Relaxed structures: Im-3m Na(110) on I41/amd Mo2N(101)

6 cells of Na(110) on 4 of Mo2N(101), with [001] along [010]; the film is strained by +1.7% and +1.2% in the plane and −1.1% along its normal. The learned potential PET-MAD placed the film on the substrate, for up to three pairs of terminations. DFT then relaxed up to 6 Å on each side of the interface, with the rest of the substrate held and the rest of the film rigid, and the same atoms of each slab alone.

The interface (Mo64N32Na24), relaxed in r2SCAN+rVV10:
120
Lattice="4.2552 0 0 0 17.9697 0 0 0 38.4" pbc="T T F"
N 0 0.082 6.737
N 2.128 4.574 6.737
N 0 9.067 6.737
N 2.128 13.559 6.737
Mo 2.128 0.324 6.942
Mo 0.001 4.817 6.942
Mo 2.128 9.309 6.942
Mo 0.001 13.802 6.942
Mo 2.131 2.863 7.754
Mo 0.004 7.355 7.754
Mo 2.131 11.848 7.754
Mo 0.004 16.34 7.754
Mo 0.006 1.319 8.508
Mo 2.133 5.812 8.508
Mo 0.006 10.304 8.508
Mo 2.133 14.797 8.508
Mo 0.004 4.06 9.374
Mo 2.131 8.553 9.374
Mo 0.004 13.045 9.374
Mo 2.131 17.537 9.374
N 2.125 3.928 9.524
N 4.252 8.42 9.524
N 2.125 12.912 9.524
N 4.252 17.405 9.524
N 4.252 2.241 10.454
N 2.125 6.734 10.454
N 4.252 11.226 10.454
N 2.125 15.719 10.454
Mo 2.129 2.125 10.604
Mo 0.001 6.617 10.604
Mo 2.129 11.11 10.604
Mo 0.001 15.602 10.604
Mo 0.004 0.396 11.442
Mo 2.131 4.888 11.442
Mo 0.004 9.381 11.442
Mo 2.131 13.873 11.442
Mo 0 3.31 12.274
Mo 2.128 7.802 12.274
Mo 0 12.295 12.274
Mo 2.128 16.787 12.274
Mo 2.128 1.567 13.211
Mo 0 6.06 13.211
Mo 2.128 10.552 13.211
Mo 0 15.045 13.211
N 0 1.47 13.263
N 2.128 5.962 13.263
N 0 10.454 13.263
N 2.128 14.947 13.263
N 0 4.22 14.2
N 2.128 8.712 14.2
N 0 13.204 14.2
N 2.128 17.697 14.2
Mo 2.128 4.122 14.253
Mo 0 8.614 14.253
Mo 2.128 13.106 14.253
Mo 0 17.599 14.253
Mo 0 2.379 15.19
Mo 2.128 6.872 15.19
Mo 0 11.364 15.19
Mo 2.128 15.856 15.19
Mo 2.128 0.82 16.005
Mo 4.254 5.293 16.016
Mo 2.128 9.805 16.005
Mo 0.001 14.278 16.016
Mo 2.126 3.527 16.898
Mo 4.254 8.004 16.923
Mo 2.129 12.511 16.898
Mo 0.001 16.989 16.923
N 4.254 3.471 17.021
N 2.126 7.992 17.02
N 0.002 12.456 17.021
N 2.129 16.977 17.02
N 2.127 1.695 17.96
N 4.25 6.185 17.979
N 2.128 10.68 17.961
N 0.006 15.17 17.979
Mo 4.254 1.642 18.091
Mo 2.122 6.159 18.059
Mo 4.255 10.627 18.091
Mo 2.132 15.143 18.059
Mo 4.249 4.382 19.029
Mo 2.126 8.881 19.028
Mo 0.004 13.367 19.03
Mo 2.127 17.866 19.028
Mo 2.127 2.91 19.689
Mo 4.249 7.395 19.712
Mo 2.127 11.894 19.689
Mo 0.004 16.381 19.712
Mo 2.114 5.399 20.544
Mo 2.14 14.385 20.544
Mo 4.252 0.983 20.551
Mo 0.002 9.967 20.551
N 4.245 5.611 20.706
N 0.01 14.597 20.705
N 2.125 1.145 20.761
N 2.13 10.129 20.761
Na 2.06 8.197 22.265
Na 2.195 17.183 22.266
Na 1.968 2.506 22.767
Na 2.28 11.486 22.768
Na 4.144 5.181 22.978
Na 0.109 14.155 22.975
Na 0.754 0.097 25.546
Na 3.498 9.081 25.547
Na 1.386 6.141 25.879
Na 2.866 15.126 25.876
Na 3.275 3.105 25.973
Na 0.975 12.09 25.974
Na 3.189 0.101 28.869
Na 1.062 3.096 28.869
Na 3.189 6.091 28.869
Na 1.062 9.086 28.869
Na 3.189 12.081 28.869
Na 1.062 15.076 28.869
Na 1.062 0.105 31.791
Na 3.19 3.1 31.791
Na 1.062 6.095 31.791
Na 3.19 9.09 31.791
Na 1.062 12.085 31.791
Na 3.19 15.08 31.791

The strained slab of Im-3m Na(110) alone (Na24), relaxed in r2SCAN+rVV10:
24
Lattice="4.2552 0 0 0 17.9697 0 0 0 22.4" pbc="T T F"
Na 3.187 0.027 6.733
Na 1.062 3.021 6.734
Na 3.19 6.021 6.737
Na 1.063 9.013 6.728
Na 3.191 12.007 6.727
Na 1.063 15 6.721
Na 1.055 0.005 9.669
Na 3.185 3 9.668
Na 1.058 5.996 9.668
Na 3.186 8.995 9.666
Na 1.058 11.987 9.666
Na 3.185 14.981 9.66
Na 3.188 0.021 12.646
Na 1.06 3.016 12.646
Na 3.188 6.011 12.646
Na 1.06 9.006 12.646
Na 3.188 12.001 12.646
Na 1.06 14.996 12.646
Na 1.06 0.025 15.569
Na 3.188 3.021 15.569
Na 1.06 6.015 15.569
Na 3.188 9.01 15.569
Na 1.06 12.005 15.569
Na 3.188 15 15.569

The interface (Mo64N32Na24), relaxed in r2SCAN+rVV10:
120
Lattice="4.2552 0 0 0 17.9697 0 0 0 38.4" pbc="T T F"
N 2.12 1.973 6.992
N 4.248 6.466 6.992
N 2.12 10.958 6.992
N 4.248 15.45 6.992
Mo 4.25 1.972 7.217
Mo 2.123 6.464 7.217
Mo 4.25 10.957 7.217
Mo 2.123 15.449 7.217
N 4.249 0.134 7.868
N 2.121 4.626 7.868
N 4.249 9.119 7.868
N 2.121 13.611 7.868
Mo 2.124 0.214 8.034
Mo 4.252 4.707 8.034
Mo 2.124 9.199 8.034
Mo 4.252 13.692 8.034
Mo 2.13 2.884 8.867
Mo 0.003 7.376 8.867
Mo 2.13 11.869 8.867
Mo 0.003 16.361 8.867
Mo 4.254 1.282 9.743
Mo 2.127 5.774 9.743
Mo 4.254 10.267 9.743
Mo 2.127 14.759 9.743
Mo 4.255 4.1 10.672
Mo 2.127 8.593 10.672
Mo 4.255 13.085 10.672
Mo 2.127 17.578 10.672
N 2.122 3.945 10.765
N 4.249 8.438 10.765
N 2.122 12.93 10.765
N 4.249 17.423 10.765
N 4.251 2.214 11.646
N 2.124 6.706 11.646
N 4.251 11.199 11.646
N 2.124 15.691 11.646
Mo 2.128 2.106 11.729
Mo 0 6.599 11.729
Mo 2.128 11.091 11.729
Mo 0 15.584 11.729
Mo 0 0.364 12.666
Mo 2.128 4.856 12.666
Mo 0 9.349 12.666
Mo 2.128 13.841 12.666
Mo 0 3.31 13.498
Mo 2.128 7.802 13.498
Mo 0 12.295 13.498
Mo 2.128 16.787 13.498
Mo 2.128 1.567 14.434
Mo 0 6.06 14.434
Mo 2.128 10.552 14.434
Mo 0 15.045 14.434
N 0 1.47 14.487
N 2.128 5.962 14.487
N 0 10.454 14.487
N 2.128 14.947 14.487
N 0 4.22 15.424
N 2.128 8.712 15.424
N 0 13.204 15.424
N 2.128 17.697 15.424
Mo 2.128 4.122 15.477
Mo 0 8.614 15.477
Mo 2.128 13.106 15.477
Mo 0 17.599 15.477
Mo 0 2.357 16.405
Mo 2.126 6.861 16.417
Mo 0 11.342 16.405
Mo 2.129 15.845 16.417
Mo 4.253 5.348 17.206
Mo 0.002 14.333 17.207
Mo 2.128 0.784 17.254
Mo 2.127 9.769 17.254
Mo 2.125 3.466 18.148
Mo 4.254 8.076 18.092
Mo 2.13 12.451 18.147
Mo 0.002 17.061 18.091
N 4.252 3.542 18.203
N 0.003 12.526 18.204
N 2.126 7.955 18.272
N 2.131 16.939 18.272
Mo 4.255 1.669 19.093
Mo 0.001 10.652 19.093
Mo 2.123 6.066 19.223
N 4.252 6.259 19.154
Mo 2.133 15.05 19.221
N 0.005 15.245 19.154
N 2.127 1.701 19.319
N 2.128 10.686 19.32
Mo 4.249 4.369 20.113
Mo 0.004 13.354 20.112
Mo 2.126 8.765 20.169
Mo 2.132 17.75 20.169
Mo 2.124 3.063 20.822
Mo 4.242 7.421 20.785
Mo 2.132 12.049 20.822
Mo 0.014 16.407 20.785
Na 0.021 1.039 22.439
Na 4.234 10.024 22.439
Na 2.08 6.216 22.532
Na 2.174 15.203 22.533
Na 4.196 4.032 23.25
Na 0.059 13.017 23.249
Na 3.527 7.916 25.217
Na 0.731 16.902 25.218
Na 2.728 1.946 25.685
Na 1.533 10.932 25.68
Na 1.228 5.132 26.15
Na 3.031 14.119 26.149
Na 1.065 2.141 28.85
Na 3.193 5.136 28.85
Na 1.065 8.131 28.85
Na 3.193 11.126 28.85
Na 1.065 14.121 28.85
Na 3.193 17.115 28.85
Na 3.193 2.145 31.773
Na 1.066 5.14 31.773
Na 3.193 8.135 31.773
Na 1.066 11.13 31.773
Na 3.193 14.124 31.773
Na 1.066 17.119 31.773

The interface (Mo64N32Na24), relaxed in r2SCAN+rVV10:
120
Lattice="4.2552 0 0 0 17.9697 0 0 0 38.4" pbc="T T F"
Mo 2.124 0.096 6.808
Mo 4.251 4.589 6.808
Mo 2.124 9.081 6.808
Mo 4.251 13.573 6.808
Mo 2.132 3.605 7.79
Mo 0.005 8.097 7.79
Mo 2.132 12.59 7.79
Mo 0.005 17.082 7.79
N 2.132 1.623 8.017
N 0.005 6.115 8.017
N 2.132 10.608 8.017
N 0.005 15.1 8.017
Mo 0.005 2.026 8.466
Mo 2.132 6.519 8.466
Mo 0.005 11.011 8.466
Mo 2.132 15.503 8.466
Mo 2.126 0.132 9.514
N 4.249 0.173 9.463
Mo 4.254 4.624 9.514
N 2.122 4.665 9.463
Mo 2.126 9.117 9.514
N 4.249 9.157 9.463
N 2.122 13.65 9.463
Mo 4.254 13.609 9.514
Mo 2.128 2.851 10.461
Mo 0.001 7.343 10.461
Mo 2.128 11.836 10.461
Mo 0.001 16.328 10.461
Mo 0.001 1.339 11.215
Mo 2.129 5.831 11.215
Mo 0.001 10.323 11.215
Mo 2.129 14.816 11.215
N 2.128 3.947 12.222
Mo 0 4.045 12.169
N 0 8.439 12.222
Mo 2.128 8.537 12.169
N 2.128 12.931 12.222
Mo 0 13.029 12.169
N 0 17.424 12.222
Mo 2.128 17.522 12.169
Mo 2.128 2.106 13.211
N 0 2.204 13.159
Mo 0 6.599 13.211
N 2.128 6.697 13.159
Mo 2.128 11.091 13.211
N 0 11.189 13.159
Mo 0 15.584 13.211
N 2.128 15.681 13.159
Mo 0 0.364 14.148
Mo 2.128 4.856 14.148
Mo 0 9.349 14.148
Mo 2.128 13.841 14.148
Mo 0 3.31 14.98
Mo 2.128 7.802 14.98
Mo 0 12.295 14.98
Mo 2.128 16.787 14.98
Mo 2.129 1.618 15.928
Mo 0 6.113 15.927
Mo 2.127 10.603 15.928
Mo 4.254 15.098 15.927
N 0.002 1.457 15.959
N 2.127 5.938 15.954
N 4.254 10.442 15.959
N 2.127 14.922 15.954
N 0.004 4.267 16.885
N 2.125 8.746 16.871
N 4.254 13.252 16.885
N 2.128 17.731 16.871
Mo 2.131 4.117 16.975
Mo 4.253 8.605 16.95
Mo 2.125 13.101 16.975
Mo 0 17.59 16.95
Mo 0.006 2.452 17.856
Mo 2.13 6.928 17.851
Mo 4.248 11.437 17.856
Mo 2.126 15.913 17.852
Mo 2.135 0.846 18.732
Mo 2.122 9.83 18.732
Mo 0 5.315 18.765
Mo 4.253 14.3 18.765
Mo 2.135 3.545 19.639
Mo 4.254 8.052 19.599
Mo 2.12 12.53 19.639
Mo 0 17.037 19.598
N 2.124 8.073 19.692
N 2.128 17.058 19.691
N 0.009 3.565 19.757
N 4.248 12.55 19.757
Mo 0.015 1.666 20.449
Mo 2.127 6.218 20.449
Mo 4.239 10.651 20.449
Mo 2.132 15.203 20.449
N 2.138 1.689 20.628
N 2.116 10.674 20.628
N 4.253 6.237 20.674
N 0.001 15.222 20.674
Na 0.098 4.4 22.202
Na 4.16 13.384 22.201
Na 4.049 7.678 22.683
Na 0.198 16.663 22.683
Na 2.273 1.52 22.93
Na 1.975 10.507 22.93
Na 2.941 4.849 25.526
Na 1.292 13.832 25.532
Na 0.716 1.879 25.884
Na 1.227 7.859 25.853
Na 3.521 10.864 25.886
Na 3.009 16.844 25.852
Na 3.182 1.837 28.815
Na 1.054 4.831 28.815
Na 3.182 7.826 28.815
Na 1.054 10.821 28.815
Na 3.182 13.816 28.815
Na 1.054 16.811 28.815
Na 1.054 1.841 31.738
Na 3.182 4.835 31.738
Na 1.054 7.83 31.738
Na 3.182 10.825 31.738
Na 1.054 13.82 31.738
Na 3.182 16.815 31.738
